Relaxed structures from a DFT study of these cases:
- bulk wurtzite GaN; stress-free
- bulk fluorite-type CoSi2; stress-free
- a shorted capacitor of wurtzite GaN (0001) between Si-ended CoSi2(111) electrodes; 8 cation planes thick, fluorite-type CoSi2 strained to fit the film, abrupt single-domain model

They can include metastable forms, forms that only their symmetry keeps from distorting, and reference structures, such as a clean host or a free molecule. Many lattices were held, and may come from another functional. Learned potentials proposed many of the starting structures, and made any amorphous part.

A periodic stack of film and electrode (9 Co, 32 Ga, 32 N and 18 Si atoms), relaxed in r2SCAN+rVV10 with its third lattice vector free:
91
Lattice="6.3625 0 0 -3.1813 5.5101 0 -1.1537 2.7755 30.3584" pbc="T T T"
Ga 3.095 0.122 0.029
Ga -1.493 2.738 0.021
Ga 3.069 5.389 0.013
N 1.554 2.753 1.938
N 4.781 2.763 1.964
N -0.063 5.544 1.968
N 3.136 5.465 1.959
Ga 1.521 0.919 2.612
Ga 4.741 0.918 2.596
Ga 3.163 3.641 2.61
Ga -0.017 3.702 2.61
N 4.743 0.919 4.542
N 1.549 0.922 4.551
N -0.022 3.683 4.55
N 3.155 3.663 4.55
Ga 1.561 2.756 5.204
Ga 4.752 2.755 5.198
Ga -0.032 5.519 5.196
Ga 3.146 5.504 5.197
N 1.561 2.758 7.143
N 4.745 2.757 7.139
N -0.032 5.515 7.138
N 3.15 5.51 7.139
Ga 1.558 0.92 7.79
Ga 4.742 0.92 7.79
Ga -0.03 3.678 7.79
Ga 3.153 3.675 7.79
N 1.551 0.927 9.731
N 4.734 0.925 9.731
N -0.038 3.682 9.731
N 3.146 3.682 9.732
Ga 1.553 2.766 10.38
Ga 4.734 2.763 10.381
Ga -0.04 5.52 10.38
Ga 3.143 5.519 10.385
N 1.553 2.764 12.321
N 4.734 2.754 12.322
N -0.046 5.514 12.321
N 3.142 5.515 12.328
Ga -0.041 3.677 12.97
Ga 3.147 3.675 12.976
Ga -1.631 6.441 12.976
Ga 1.543 6.426 12.975
N -0.041 3.677 14.908
N 3.158 3.671 14.919
N 1.533 6.417 14.917
N -1.634 6.452 14.919
Ga 3.141 5.515 15.541
Ga 4.751 2.743 15.571
Ga 1.551 2.784 15.578
Ga -0.065 5.501 15.577
N 4.786 2.712 17.51
N 1.563 2.828 17.522
N -0.107 5.493 17.521
N 3.141 5.517 17.474
Ga 3.198 3.679 18.143
Ga 1.525 6.388 18.137
Ga -1.661 6.48 18.143
Ga -0.046 3.678 18.363
Si 4.113 3.694 20.412
Si 1.059 5.554 20.438
Si -2.144 7.317 20.442
Co -0.067 3.687 20.923
Co 3.147 5.552 21.229
Co -0.036 7.326 21.183
Si 2.046 3.68 21.83
Si -1.088 5.482 21.927
Si 2.086 7.402 21.923
Si -0.065 3.686 23.304
Si 3.145 5.549 23.427
Si -0.039 7.332 23.405
Co 2.064 3.681 24.104
Co -1.09 5.444 24.359
Co 2.088 7.438 24.353
Si 1.086 5.523 24.782
Si -2.097 7.356 24.791
Si 4.055 3.684 24.998
Si 1.693 3.683 26.455
Si -1.815 5.403 26.653
Si 1.377 7.482 26.651
Co 0.361 5.509 26.827
Co -2.813 7.376 26.839
Co 3.558 3.686 27.772
Si -0.35 3.702 27.942
Si 2.33 5.72 27.953
Si -0.821 7.141 27.956
N 0.237 3.69 29.676
N 2.069 6.284 29.684
N -1.106 6.597 29.689
N 3.588 3.69 29.801
Ga 0.394 5.524 30.346
